Relaxed point defects in Ag2CO3 (P21/m)

Each is one defect in a periodic cell, named by the atoms that it adds and removes. Nearby atoms may have rearranged, and its site needn't be the most stable one. Unless it was free, the lattice is the bulk crystal's, which may come from another functional.

One Ag vacancy (Ag23C12O36, charge -1), loosely relaxed in r2SCAN:
71
Lattice="-9.8024 0 0.1287 -4.4254 0 -9.4701 -4.9012 -9.6443 0.0644" pbc="T T T"
O -9.142 -2.429 -9.353
O -14.051 -2.379 -9.286
C -7.971 -2.442 -8.78
Ag -8.355 -5.609 -8.697
C -12.853 -2.4 -8.744
Ag -13.271 -8.981 -8.604
Ag -13.326 -5.5 -8.629
O -7.402 -3.568 -8.508
O -12.255 -1.306 -8.525
O -7.388 -1.337 -8.481
O -12.33 -3.551 -8.449
O -11.444 -6.135 -7.173
O -6.514 -6.07 -7.166
O -11.443 -8.366 -7.122
O -16.384 -8.291 -6.972
Ag -10.435 -4.136 -7.037
Ag -5.517 -4.094 -7.046
Ag -10.515 -0.661 -7.007
Ag -5.546 -0.697 -6.977
C -10.864 -7.243 -6.861
C -15.761 -7.205 -6.753
O -9.704 -7.237 -6.281
O -14.555 -7.209 -6.235
O -9.335 -2.401 -6.166
O -4.374 -2.399 -6.209
C -8.163 -2.405 -5.609
Ag -8.497 -8.942 -5.542
Ag -8.551 -5.507 -5.541
C -12.994 -2.403 -5.534
Ag -13.496 -8.97 -5.425
Ag -13.433 -5.491 -5.446
O -12.419 -3.523 -5.26
O -7.572 -3.519 -5.334
O -12.402 -1.295 -5.268
O -7.577 -1.291 -5.326
O -11.606 -8.342 -3.963
O -6.723 -8.34 -3.967
O -11.576 -6.113 -3.964
O -6.719 -6.111 -4.031
Ag -5.694 -4.131 -3.866
Ag -5.672 -0.667 -3.854
Ag -10.579 -4.128 -3.799
C -11.006 -7.236 -3.687
C -6.13 -7.22 -3.739
Ag -10.609 -0.654 -3.663
O -9.83 -7.252 -3.132
O -14.745 -7.214 -3.087
O -4.563 -2.411 -3.053
O -9.452 -2.409 -2.993
C -3.378 -2.418 -2.503
C -8.269 -2.409 -2.447
Ag -8.709 -5.518 -2.308
Ag -8.69 -8.972 -2.247
Ag -13.577 -8.9 -2.176
Ag -13.609 -5.523 -2.245
O -7.698 -3.529 -2.159
O -7.674 -1.297 -2.203
O -2.773 -1.323 -2.231
O -12.614 -3.549 -2.104
O -6.826 -8.379 -0.812
O -11.713 -8.344 -0.829
O -11.718 -6.114 -0.79
O -6.857 -6.146 -0.845
Ag -5.841 -4.174 -0.664
C -6.228 -7.244 -0.576
Ag -10.769 -4.083 -0.633
Ag -5.893 -0.695 -0.626
C -11.151 -7.24 -0.515
Ag -0.684 -0.466 -0.433
O -5.048 -7.279 -0.085
O -9.991 -7.247 0.087

One C vacancy (Ag24C11O36, charge -4), relaxed in r2SCAN:
71
Lattice="-9.8024 0 0.1287 -4.4254 0 -9.4701 -4.9012 -9.6443 0.0644" pbc="T T T"
O -9.251 -2.251 -9.265
C -12.976 -2.477 -8.892
Ag -8.142 -5.387 -8.709
O -12.404 -3.596 -8.669
C -8.057 -2.138 -8.719
O -12.399 -1.368 -8.634
Ag -18.234 -8.884 -8.509
O -7.406 -3.195 -8.457
O -7.582 -0.969 -8.477
Ag -13.433 -5.726 -8.252
O -15.683 -5.465 -8.154
Ag -13.692 -8.543 -7.977
O -11.347 -6.012 -7.358
O -11.369 -8.231 -7.208
Ag -16.233 -7.198 -7.243
C -10.759 -7.117 -6.969
Ag -5.489 -3.936 -6.92
Ag -5.519 -0.51 -6.859
Ag -10.166 -4.325 -6.788
O -17.015 -8.971 -6.677
Ag -10.607 -0.744 -6.703
O -9.63 -7.039 -6.401
O -9.347 -2.443 -6.166
O -4.538 -2.277 -5.953
O -14.316 -7.378 -5.946
C -8.174 -2.524 -5.573
Ag -13.528 -5.545 -5.367
O -7.695 -3.678 -5.371
C -13.153 -2.391 -5.268
Ag -13.451 -9.122 -5.241
O -12.598 -3.545 -5.154
O -7.566 -1.441 -5.221
Ag -8.63 -8.753 -5.096
O -12.591 -1.343 -4.831
O -11.466 -6.089 -4.194
O -11.529 -8.304 -3.986
Ag -5.835 -4.121 -4.016
C -10.884 -7.188 -3.876
O -6.77 -6.203 -3.908
Ag -10.551 -4.165 -3.767
Ag -10.631 -0.741 -3.733
Ag -5.696 -0.616 -3.659
O -6.74 -8.41 -3.637
C -6.169 -7.258 -3.544
O -9.668 -7.195 -3.451
O -9.443 -2.462 -2.984
O -14.773 -7.21 -2.885
O -4.681 -2.405 -2.875
C -8.251 -2.424 -2.455
Ag -3.962 -5.405 -2.437
C -3.492 -2.413 -2.357
Ag -8.637 -5.557 -2.277
Ag -13.713 -8.991 -2.162
O -7.622 -3.512 -2.21
O -7.711 -1.289 -2.183
O -2.903 -3.541 -2.14
O -2.889 -1.323 -2.052
Ag -8.736 -8.904 -2.02
O -11.689 -6.216 -1.363
C -11.123 -7.282 -0.951
O -11.824 -8.376 -0.893
O -6.805 -6.033 -0.833
O -6.831 -8.254 -0.701
Ag -10.709 -4.298 -0.707
O -9.871 -7.306 -0.631
C -6.218 -7.137 -0.532
Ag -1.073 -0.639 -0.536
Ag -5.89 -4.076 -0.417
Ag -5.912 -0.52 -0.361
O -5.01 -7.113 -0.066
O -9.768 -2.46 0.07

One C vacancy (Ag24C11O36, charge -3, atomic moments summing to 0.9 μB), loosely relaxed in r2SCAN:
71
Lattice="-9.8024 0 0.1287 -4.4254 0 -9.4701 -4.9012 -9.6443 0.0644" pbc="T T T"
O -9.245 -2.252 -9.269
C -12.965 -2.47 -8.85
Ag -8.141 -5.4 -8.747
C -8.047 -2.15 -8.734
O -12.385 -3.586 -8.639
O -12.394 -1.359 -8.577
O -7.393 -3.211 -8.49
O -7.564 -0.987 -8.477
Ag -18.226 -8.85 -8.419
Ag -13.4 -5.697 -8.34
O -15.712 -5.475 -8.086
Ag -13.64 -8.595 -8.047
O -11.348 -6.029 -7.319
O -11.393 -8.247 -7.175
Ag -16.204 -7.201 -7.187
Ag -5.473 -3.887 -6.961
C -10.764 -7.139 -6.95
Ag -5.558 -0.535 -6.857
Ag -10.148 -4.34 -6.791
Ag -10.604 -0.834 -6.716
O -16.912 -8.979 -6.643
O -9.618 -7.083 -6.407
O -9.333 -2.462 -6.177
O -14.358 -7.325 -6.085
O -4.538 -2.277 -5.952
C -8.156 -2.5 -5.581
Ag -13.516 -5.515 -5.419
O -7.64 -3.635 -5.376
Ag -13.516 -9.077 -5.261
C -13.151 -2.376 -5.271
O -7.586 -1.395 -5.234
Ag -8.648 -8.783 -5.096
O -12.585 -3.523 -5.149
O -12.591 -1.32 -4.848
O -11.533 -6.102 -4.178
O -11.595 -8.324 -4.003
Ag -5.828 -4.109 -3.998
C -10.956 -7.206 -3.864
O -6.748 -6.191 -3.926
Ag -10.575 -4.181 -3.764
O -6.729 -8.401 -3.677
Ag -10.646 -0.739 -3.68
Ag -5.718 -0.617 -3.651
C -6.148 -7.253 -3.579
O -9.746 -7.218 -3.417
O -9.467 -2.468 -2.984
O -14.738 -7.215 -2.948
O -4.677 -2.391 -2.882
Ag -3.953 -5.394 -2.46
C -8.278 -2.435 -2.446
C -3.487 -2.401 -2.361
Ag -8.647 -5.575 -2.307
Ag -13.703 -8.992 -2.162
O -7.654 -3.525 -2.199
O -7.738 -1.3 -2.169
O -2.905 -3.533 -2.148
O -2.881 -1.312 -2.054
Ag -8.732 -8.896 -2.039
O -11.691 -6.2 -1.309
O -11.826 -8.369 -0.855
C -11.127 -7.273 -0.907
O -6.798 -6.046 -0.84
O -6.809 -8.268 -0.709
Ag -10.71 -4.279 -0.692
O -9.876 -7.301 -0.582
C -6.206 -7.146 -0.537
Ag -1.031 -0.618 -0.516
Ag -5.882 -4.078 -0.438
Ag -5.909 -0.534 -0.398
O -4.996 -7.121 -0.065
O -9.757 -2.452 0.113

One interstitial O atom (Ag24C12O37, charge -2), loosely relaxed in r2SCAN:
73
Lattice="-9.8024 0 0.1287 -4.4254 0 -9.4701 -4.9012 -9.6443 0.0644" pbc="T T T"
O -9.182 -2.386 -9.37
O -14.086 -2.444 -9.31
C -12.896 -2.494 -8.77
C -7.993 -2.336 -8.828
Ag -8.208 -5.603 -8.558
O -7.373 -3.423 -8.553
O -7.453 -1.192 -8.581
O -12.366 -3.634 -8.493
O -12.264 -1.405 -8.525
Ag -18.003 -8.877 -8.447
Ag -13.456 -8.913 -8.381
Ag -13.461 -5.561 -8.363
O -14.775 -7.239 -8.019
O -11.421 -8.35 -7.113
O -11.413 -6.122 -7.134
C -10.774 -7.237 -6.993
O -6.581 -6.1 -6.996
Ag -5.454 -0.593 -6.962
O -16.386 -8.385 -6.873
C -15.58 -7.241 -6.866
Ag -10.356 -4.24 -6.882
Ag -5.612 -4.156 -6.936
Ag -10.509 -0.691 -6.906
O -9.514 -7.238 -6.747
O -4.44 -2.402 -6.264
O -9.336 -2.436 -6.195
O -14.796 -7.246 -5.694
C -13.066 -2.443 -5.566
C -8.161 -2.396 -5.624
Ag -13.525 -8.942 -5.366
Ag -8.404 -8.829 -5.417
Ag -8.415 -5.65 -5.402
O -7.601 -1.265 -5.37
Ag -13.525 -5.55 -5.344
O -12.518 -3.571 -5.284
O -7.571 -3.493 -5.322
O -12.464 -1.342 -5.296
O -11.574 -8.352 -3.99
C -10.905 -7.24 -3.974
O -11.566 -6.125 -4.001
O -9.624 -7.243 -3.924
Ag -5.621 -0.611 -3.862
Ag -10.521 -4.229 -3.775
Ag -5.766 -4.103 -3.846
Ag -10.666 -0.73 -3.821
O -6.784 -8.356 -3.691
O -6.776 -6.119 -3.703
C -6.178 -7.238 -3.504
O -4.567 -2.359 -3.083
O -9.478 -2.474 -3.012
O -14.767 -7.241 -2.899
C -8.297 -2.453 -2.464
C -3.387 -2.383 -2.528
Ag -13.671 -9.029 -2.287
Ag -13.668 -5.46 -2.266
O -2.775 -1.288 -2.256
O -7.696 -3.547 -2.163
O -7.729 -1.32 -2.226
Ag -8.734 -8.927 -2.107
Ag -8.746 -5.55 -2.072
O -12.639 -3.516 -2.129
O -9.947 -7.244 -1.19
C -11.213 -7.242 -0.952
O -11.855 -8.361 -0.863
O -11.851 -6.123 -0.857
O -6.842 -8.346 -0.679
O -6.823 -6.119 -0.701
Ag -5.899 -0.654 -0.665
Ag -10.811 -4.188 -0.561
Ag -0.902 -0.614 -0.565
C -6.208 -7.235 -0.5
Ag -5.797 -4.214 -0.483
O -4.975 -7.241 -0.13

One interstitial O atom (Ag24C12O37, charge -1, atomic moments summing to 1 μB), loosely relaxed in r2SCAN:
73
Lattice="-9.8024 0 0.1287 -4.4254 0 -9.4701 -4.9012 -9.6443 0.0644" pbc="T T T"
O -9.156 -2.412 -9.363
O -14.057 -2.423 -9.299
C -7.976 -2.37 -8.807
C -12.878 -2.465 -8.744
Ag -8.236 -5.6 -8.561
O -7.429 -1.229 -8.558
Ag -18.028 -8.887 -8.465
O -12.343 -3.605 -8.468
O -7.361 -3.46 -8.509
O -12.248 -1.376 -8.473
Ag -13.431 -8.953 -8.409
Ag -13.442 -5.523 -8.383
O -14.689 -7.242 -8.029
O -11.412 -8.348 -7.097
O -11.406 -6.122 -7.124
C -10.763 -7.235 -6.996
O -6.53 -6.126 -7.033
Ag -5.468 -0.615 -6.976
O -16.332 -8.37 -6.912
C -15.508 -7.244 -6.902
Ag -10.372 -4.219 -6.893
Ag -5.599 -4.194 -6.889
O -9.493 -7.233 -6.777
Ag -10.478 -0.648 -6.842
O -4.455 -2.417 -6.261
O -9.34 -2.425 -6.207
O -14.741 -7.241 -5.715
C -13.073 -2.44 -5.576
C -8.165 -2.396 -5.633
Ag -13.547 -8.974 -5.367
Ag -8.446 -8.845 -5.435
Ag -8.466 -5.628 -5.39
O -7.572 -3.496 -5.35
O -7.603 -1.27 -5.358
Ag -13.548 -5.513 -5.334
O -12.516 -3.562 -5.283
O -12.469 -1.334 -5.331
O -11.624 -8.352 -3.988
C -10.949 -7.242 -3.982
O -9.668 -7.247 -3.954
O -11.614 -6.128 -3.999
O -6.771 -6.115 -3.762
Ag -10.565 -4.213 -3.76
Ag -5.775 -4.113 -3.771
Ag -10.682 -0.718 -3.756
Ag -5.656 -0.623 -3.847
O -6.786 -8.35 -3.748
C -6.176 -7.235 -3.543
O -4.574 -2.367 -3.083
O -9.486 -2.463 -3.016
O -14.778 -7.239 -2.916
C -8.309 -2.443 -2.456
C -3.396 -2.389 -2.522
Ag -13.664 -9.002 -2.266
O -2.79 -1.288 -2.252
Ag -13.663 -5.482 -2.239
O -7.713 -3.542 -2.159
O -7.738 -1.314 -2.204
Ag -8.742 -8.932 -2.127
Ag -8.754 -5.541 -2.088
O -12.642 -3.517 -2.114
O -9.947 -7.243 -1.212
C -11.205 -7.242 -0.937
O -11.848 -8.36 -0.827
O -11.849 -6.127 -0.819
O -6.85 -8.349 -0.681
O -6.828 -6.122 -0.707
Ag -5.886 -0.675 -0.676
Ag -10.8 -4.165 -0.58
Ag -0.905 -0.621 -0.588
C -6.213 -7.239 -0.506
Ag -5.797 -4.216 -0.506
O -4.977 -7.244 -0.138

One interstitial Ag atom (Ag25C12O36, charge +1), loosely relaxed in r2SCAN:
73
Lattice="-9.8024 0 0.1287 -4.4254 0 -9.4701 -4.9012 -9.6443 0.0644" pbc="T T T"
O -9.469 -2.367 -9.317
Ag -13.42 -5.293 -8.71
Ag -5.727 -2.984 -8.732
C -12.701 -2.318 -8.708
C -8.319 -2.342 -8.749
Ag -13.352 -8.842 -8.589
Ag -8.368 -5.609 -8.63
Ag -18.168 -8.949 -8.533
O -7.685 -1.249 -8.528
O -7.761 -3.466 -8.387
O -12.123 -1.23 -8.394
O -12.278 -3.464 -8.318
O -11.465 -8.398 -7.118
O -11.483 -6.17 -7.132
O -6.51 -6.138 -7.137
O -16.342 -8.367 -7.042
Ag -10.428 -4.19 -7.047
Ag -5.559 -0.693 -6.959
C -10.881 -7.271 -6.869
Ag -10.405 -0.69 -6.858
C -15.736 -7.273 -6.754
Ag -5.455 -4.367 -6.471
O -9.685 -7.274 -6.347
O -14.561 -7.283 -6.217
O -4.455 -2.448 -6.149
O -9.342 -2.46 -6.043
Ag -8.503 -5.575 -5.61
C -8.125 -2.471 -5.568
Ag -8.519 -8.958 -5.484
C -13.054 -2.448 -5.493
Ag -13.373 -8.986 -5.384
O -7.498 -1.366 -5.376
O -7.567 -3.595 -5.271
O -12.465 -1.328 -5.273
Ag -13.258 -5.755 -5.214
O -12.491 -3.561 -5.205
Ag -10.448 -4.082 -4.174
O -6.601 -6.131 -4.069
O -6.669 -8.363 -4.027
O -11.524 -8.348 -3.917
Ag -5.646 -0.71 -3.887
C -6.06 -7.265 -3.761
O -11.478 -6.112 -3.838
Ag -10.595 -0.734 -3.823
Ag -5.645 -4.18 -3.676
C -10.914 -7.25 -3.638
O -14.699 -7.274 -3.057
O -9.714 -7.282 -3.141
O -4.565 -2.414 -3.008
O -9.456 -2.424 -2.912
Ag -8.486 -5.562 -2.629
C -8.237 -2.423 -2.449
C -3.397 -2.43 -2.44
Ag -13.524 -8.989 -2.337
Ag -8.668 -9.014 -2.332
O -7.616 -1.315 -2.263
O -7.668 -3.546 -2.169
O -2.773 -1.324 -2.214
Ag -13.569 -5.609 -2.124
O -2.876 -3.549 -2.094
Ag -10.53 -4.204 -1.424
O -6.874 -6.157 -0.874
Ag -0.864 -0.615 -0.895
O -6.908 -8.382 -0.817
Ag -5.864 -0.531 -0.754
O -11.772 -8.209 -0.746
O -11.777 -5.976 -0.655
C -6.305 -7.272 -0.571
Ag -5.872 -4.244 -0.596
C -11.192 -7.105 -0.441
O -5.127 -7.279 -0.026
O -9.333 -2.274 -0.015
O -10.008 -7.104 0.098

One interstitial C atom (Ag24C13O36, charge +2), loosely relaxed in r2SCAN:
73
Lattice="-9.8024 0 0.1287 -4.4254 0 -9.4701 -4.9012 -9.6443 0.0644" pbc="T T T"
O -14.335 -2.479 -9.067
C -14.485 -3.638 -8.915
Ag -8.389 -5.47 -8.848
C -7.944 -2.438 -8.819
Ag -13.336 -5.531 -8.713
O -11.704 -3.353 -8.607
Ag -13.356 -9.004 -8.533
O -7.394 -3.575 -8.535
C -11.932 -2.212 -8.489
O -7.351 -1.34 -8.503
Ag -8.475 -8.617 -8.36
O -12.167 -1.081 -8.322
O -6.575 -6.16 -7.175
O -11.498 -6.083 -7.183
O -11.571 -8.32 -7.073
Ag -5.636 -4.077 -7.094
O -16.305 -8.386 -6.947
C -10.949 -7.212 -6.863
Ag -10.212 -4.294 -6.878
Ag -5.62 -0.592 -6.867
C -15.747 -7.233 -6.74
Ag -10.256 -0.566 -6.613
O -9.762 -7.222 -6.34
O -14.558 -7.19 -6.219
O -4.443 -2.341 -6.225
O -9.286 -2.433 -6.142
Ag -13.45 -5.434 -5.58
C -13.048 -2.371 -5.578
C -8.095 -2.43 -5.595
Ag -8.376 -5.69 -5.459
Ag -8.563 -8.896 -5.372
O -7.495 -3.558 -5.409
O -12.464 -3.511 -5.387
O -12.437 -1.284 -5.284
O -7.551 -1.319 -5.263
Ag -13.378 -8.794 -5.123
O -6.698 -8.382 -3.96
O -11.562 -6.135 -3.961
O -6.626 -6.145 -3.982
Ag -10.531 -4.115 -4.031
Ag -5.677 -4.068 -4.018
O -11.575 -8.36 -3.788
Ag -5.708 -0.688 -3.79
C -6.085 -7.278 -3.701
Ag -10.596 -0.693 -3.66
C -10.974 -7.23 -3.637
O -9.767 -7.219 -3.151
O -4.554 -2.395 -3.053
O -14.716 -7.31 -3.018
O -9.524 -2.448 -2.935
Ag -13.567 -5.545 -2.52
Ag -8.615 -5.522 -2.541
C -3.361 -2.435 -2.535
Ag -8.653 -8.956 -2.311
C -8.369 -2.465 -2.342
O -12.61 -3.588 -2.212
O -2.752 -1.355 -2.22
O -7.767 -3.59 -2.139
Ag -13.649 -8.986 -2.029
O -7.827 -1.38 -1.923
Ag -10.82 -4.548 -1.179
Ag -5.692 -4.143 -1.091
Ag -5.677 -0.743 -0.853
O -11.962 -6.419 -0.788
O -6.998 -8.26 -0.747
O -7.016 -6.022 -0.749
O -11.846 -8.626 -0.593
Ag -1.047 -0.548 -0.613
C -11.294 -7.468 -0.451
C -6.413 -7.137 -0.517
O -5.201 -7.131 -0.055
O -10.097 -7.363 0.025
O -4.661 -2.444 0.048

One interstitial C atom (Ag24C13O36, charge +1, atomic moments summing to 0.7 μB), loosely relaxed in r2SCAN:
73
Lattice="-9.8024 0 0.1287 -4.4254 0 -9.4701 -4.9012 -9.6443 0.0644" pbc="T T T"
O -14.133 -2.47 -9.045
C -14.468 -3.603 -8.906
Ag -8.411 -5.517 -8.83
C -8.013 -2.449 -8.795
Ag -13.34 -5.502 -8.704
O -11.658 -3.421 -8.649
Ag -13.389 -9.006 -8.549
O -7.477 -3.578 -8.476
C -11.81 -2.267 -8.515
O -7.435 -1.343 -8.464
Ag -8.544 -8.748 -8.367
O -11.945 -1.122 -8.327
O -6.609 -6.132 -7.174
O -11.51 -6.049 -7.183
Ag -5.64 -4.047 -7.122
O -16.34 -8.361 -6.957
O -11.656 -8.28 -7.019
Ag -10.19 -4.289 -6.865
Ag -5.64 -0.614 -6.941
C -10.993 -7.194 -6.85
C -15.785 -7.21 -6.745
Ag -10.272 -0.516 -6.562
O -9.794 -7.222 -6.35
O -14.597 -7.176 -6.221
O -9.296 -2.411 -6.119
O -4.458 -2.367 -6.126
Ag -13.465 -5.433 -5.609
C -8.095 -2.414 -5.596
C -13.04 -2.39 -5.546
Ag -8.581 -8.928 -5.428
Ag -8.396 -5.702 -5.435
O -12.435 -3.527 -5.391
O -7.498 -3.543 -5.414
O -12.423 -1.302 -5.261
O -7.545 -1.3 -5.282
Ag -13.391 -8.759 -5.064
O -6.713 -8.375 -3.992
O -11.558 -6.146 -3.952
O -6.636 -6.139 -3.987
Ag -10.519 -4.114 -4.026
Ag -5.659 -4.07 -4.045
Ag -5.695 -0.705 -3.872
O -11.578 -8.37 -3.751
C -6.089 -7.275 -3.733
C -10.975 -7.242 -3.619
Ag -10.58 -0.664 -3.607
O -14.707 -7.323 -3.084
O -9.765 -7.224 -3.139
O -4.536 -2.396 -3.04
O -9.509 -2.443 -2.922
Ag -13.554 -5.57 -2.544
Ag -8.605 -5.523 -2.519
C -3.349 -2.441 -2.518
Ag -8.62 -8.972 -2.378
C -8.323 -2.455 -2.384
O -12.602 -3.598 -2.207
O -7.712 -3.582 -2.215
O -2.739 -1.365 -2.184
O -7.773 -1.366 -2
Ag -13.739 -8.969 -1.845
Ag -10.818 -4.497 -1.155
Ag -5.661 -4.187 -1.121
Ag -5.662 -0.723 -0.96
O -7.04 -8.253 -0.763
O -11.961 -6.391 -0.786
O -7.028 -6.013 -0.765
O -11.834 -8.601 -0.588
C -6.43 -7.138 -0.554
Ag -1.087 -0.576 -0.484
C -11.297 -7.44 -0.443
O -5.201 -7.149 -0.139
O -10.104 -7.334 0.046
O -4.701 -2.448 0.024

O in place of one Ag atom (Ag23C12O37, charge -1), loosely relaxed in r2SCAN:
72
Lattice="-9.8024 0 0.1287 -4.4254 0 -9.4701 -4.9012 -9.6443 0.0644" pbc="T T T"
O -9.131 -2.479 -9.378
O -14.401 -7.258 -9.33
O -14.173 -2.61 -9.218
C -12.994 -2.523 -8.772
C -7.961 -2.507 -8.792
O -13.415 -0.189 -8.778
Ag -8.388 -5.74 -8.671
O -12.477 -1.3 -8.56
Ag -13.232 -9.001 -8.542
Ag -13.256 -5.555 -8.478
O -7.428 -3.641 -8.506
O -12.227 -3.486 -8.48
O -7.367 -1.406 -8.511
Ag -5.376 -0.59 -7.255
O -6.537 -6.052 -7.152
O -11.458 -8.285 -7.055
O -11.385 -6.054 -7.115
O -16.335 -8.274 -6.997
Ag -10.34 -4.123 -6.963
Ag -5.556 -4.057 -6.983
Ag -10.417 -0.544 -6.901
C -15.747 -7.169 -6.752
C -10.837 -7.189 -6.819
O -9.664 -7.206 -6.267
O -14.551 -7.148 -6.227
O -4.355 -2.37 -6.203
O -9.301 -2.331 -6.23
C -8.131 -2.334 -5.65
C -12.97 -2.382 -5.553
Ag -8.486 -8.944 -5.549
Ag -13.395 -8.835 -5.361
Ag -8.513 -5.492 -5.442
Ag -13.44 -5.44 -5.415
O -7.566 -3.453 -5.351
O -7.547 -1.224 -5.386
O -12.391 -3.504 -5.277
O -12.357 -1.276 -5.308
O -6.656 -8.336 -4.012
O -6.678 -6.107 -4.012
Ag -5.704 -0.692 -3.982
O -11.601 -8.299 -3.922
O -11.583 -6.063 -3.942
Ag -10.566 -4.076 -3.786
Ag -5.702 -4.113 -3.834
C -11.014 -7.19 -3.671
C -6.073 -7.214 -3.744
Ag -10.44 -0.533 -3.631
O -14.695 -7.224 -3.09
O -9.826 -7.193 -3.132
O -4.544 -2.401 -3.072
O -9.416 -2.35 -3.024
C -8.234 -2.369 -2.458
C -3.373 -2.404 -2.512
Ag -8.742 -8.976 -2.424
Ag -13.587 -5.508 -2.263
Ag -8.711 -5.477 -2.313
O -2.798 -1.279 -2.252
O -7.691 -3.505 -2.169
O -7.637 -1.271 -2.199
O -12.591 -3.512 -2.088
Ag -13.681 -8.839 -1.7
O -7.094 -8.257 -0.851
O -11.596 -8.444 -0.833
O -11.754 -6.234 -0.777
O -6.953 -6.032 -0.807
Ag -1.043 -0.636 -0.757
Ag -5.775 -0.743 -0.662
C -6.403 -7.196 -0.596
Ag -5.797 -4.204 -0.649
C -11.107 -7.317 -0.484
Ag -10.792 -4.314 -0.55
O -5.206 -7.302 -0.15

O in place of one Ag atom (Ag23C12O37, charge -3), relaxed in r2SCAN:
72
Lattice="-9.8024 0 0.1287 -4.4254 0 -9.4701 -4.9012 -9.6443 0.0644" pbc="T T T"
O -14.403 -7.286 -9.301
O -9.322 -2.411 -9.273
Ag -13.412 -9.168 -8.856
C -8.124 -2.444 -8.755
Ag -8.441 -5.622 -8.678
Ag -13.337 -5.577 -8.626
O -7.546 -3.577 -8.519
O -7.511 -1.358 -8.48
O -12.22 -3.775 -8.375
O -14.207 -2.728 -8.369
Ag -4.632 -0.038 -8.201
C -12.936 -2.704 -8.13
O -12.39 -1.681 -7.629
O -11.194 -8.484 -7.089
O -6.567 -6.054 -7.143
O -16.355 -8.28 -7.035
O -11.428 -6.258 -6.99
Ag -10.445 -0.616 -6.98
Ag -10.444 -4.221 -6.912
Ag -5.64 -3.965 -6.919
C -10.737 -7.326 -6.79
C -15.772 -7.171 -6.783
O -9.541 -7.232 -6.263
O -14.562 -7.15 -6.281
O -9.362 -2.43 -6.207
Ag -13.278 -8.869 -5.758
C -8.162 -2.374 -5.701
Ag -8.48 -9.046 -5.586
O -4.529 -2.314 -5.577
Ag -13.46 -5.436 -5.46
O -7.58 -1.253 -5.542
Ag -8.511 -5.476 -5.432
O -7.555 -3.465 -5.36
O -12.446 -3.499 -5.159
C -13.08 -2.363 -5.166
O -12.432 -1.291 -4.847
Ag -5.67 -0.689 -4.2
O -11.607 -8.277 -4.067
O -6.657 -8.224 -4.02
O -6.646 -5.997 -4.039
Ag -10.281 -0.488 -3.963
O -11.637 -6.056 -3.874
C -6.044 -7.119 -3.818
Ag -10.593 -4.089 -3.761
Ag -5.601 -4.09 -3.756
C -11.046 -7.194 -3.709
O -14.611 -7.107 -3.285
O -9.304 -2.408 -3.274
O -9.852 -7.218 -3.171
O -4.619 -2.398 -2.781
C -8.142 -2.461 -2.666
O -7.382 -1.457 -2.649
Ag -8.761 -8.977 -2.439
Ag -8.772 -5.529 -2.286
C -3.429 -2.391 -2.313
O -7.798 -3.576 -2.089
Ag -13.54 -5.546 -2.04
O -12.564 -3.478 -2.004
O -2.891 -1.253 -2.007
Ag -13.799 -8.671 -1.95
Ag -10.711 -1.017 -1.141
O -11.622 -8.233 -0.99
O -6.887 -6.042 -0.96
O -7.084 -8.255 -0.777
O -11.611 -6.016 -0.694
Ag -5.882 -4.129 -0.676
C -6.41 -7.19 -0.559
Ag -10.664 -3.883 -0.641
C -11.098 -7.188 -0.518
Ag -6.565 -0.838 -0.395
O -8.842 -0.454 -0.448
O -5.265 -7.249 0.034

O in place of one Ag atom (Ag23C12O37, charge -2, atomic moments summing to 0.9 μB), loosely relaxed in r2SCAN:
72
Lattice="-9.8024 0 0.1287 -4.4254 0 -9.4701 -4.9012 -9.6443 0.0644" pbc="T T T"
O -9.325 -2.434 -9.256
Ag -13.402 -9.154 -8.849
C -8.113 -2.455 -8.767
Ag -8.42 -5.648 -8.675
Ag -13.349 -5.6 -8.609
O -7.54 -3.585 -8.514
O -14.249 -2.65 -8.495
O -7.484 -1.365 -8.54
O -12.282 -3.736 -8.358
C -12.988 -2.656 -8.193
Ag -9.386 -9.618 -8.09
O -12.455 -1.607 -7.706
O -6.536 -6.046 -7.154
O -11.139 -8.501 -7.109
O -16.349 -8.273 -7.033
O -11.41 -6.273 -7.026
Ag -10.465 -0.619 -6.958
Ag -10.462 -4.217 -6.933
Ag -5.634 -3.95 -6.916
C -10.714 -7.332 -6.804
C -15.752 -7.168 -6.788
O -9.528 -7.225 -6.252
O -14.537 -7.149 -6.292
O -9.373 -2.43 -6.197
Ag -13.261 -8.871 -5.782
C -8.178 -2.372 -5.684
O -4.524 -2.306 -5.632
Ag -8.467 -9.001 -5.486
Ag -13.453 -5.423 -5.475
O -7.588 -1.255 -5.522
Ag -8.493 -5.471 -5.448
O -7.579 -3.464 -5.328
O -12.441 -3.49 -5.176
C -13.079 -2.358 -5.201
O -12.432 -1.282 -4.885
Ag -5.682 -0.7 -4.189
O -11.611 -8.272 -4.046
O -6.589 -8.278 -4.002
O -6.636 -6.049 -4.02
O -11.625 -6.045 -3.899
Ag -10.299 -0.527 -3.949
C -6.012 -7.15 -3.789
Ag -10.587 -4.084 -3.761
Ag -5.637 -4.086 -3.8
C -11.045 -7.183 -3.704
O -14.589 -7.12 -3.224
O -9.351 -2.382 -3.196
O -9.857 -7.202 -3.15
O -4.642 -2.402 -2.798
C -8.172 -2.416 -2.618
O -7.452 -1.375 -2.584
Ag -8.799 -8.966 -2.423
Ag -8.744 -5.509 -2.267
C -3.453 -2.376 -2.331
Ag -13.554 -5.483 -2.108
O -7.772 -3.532 -2.092
O -2.778 -3.454 -2.121
O -2.91 -1.231 -2.051
Ag -13.749 -8.74 -1.962
Ag -10.775 -0.987 -1.051
O -11.673 -8.279 -0.972
O -6.889 -6.087 -0.893
O -7.042 -8.311 -0.775
O -11.66 -6.058 -0.727
C -6.38 -7.239 -0.55
Ag -5.884 -4.17 -0.646
Ag -10.721 -3.97 -0.589
C -11.136 -7.218 -0.531
O -8.832 -0.451 -0.462
Ag -6.474 -0.846 -0.401
O -5.208 -7.303 -0.004
O -10.003 -7.304 0.127
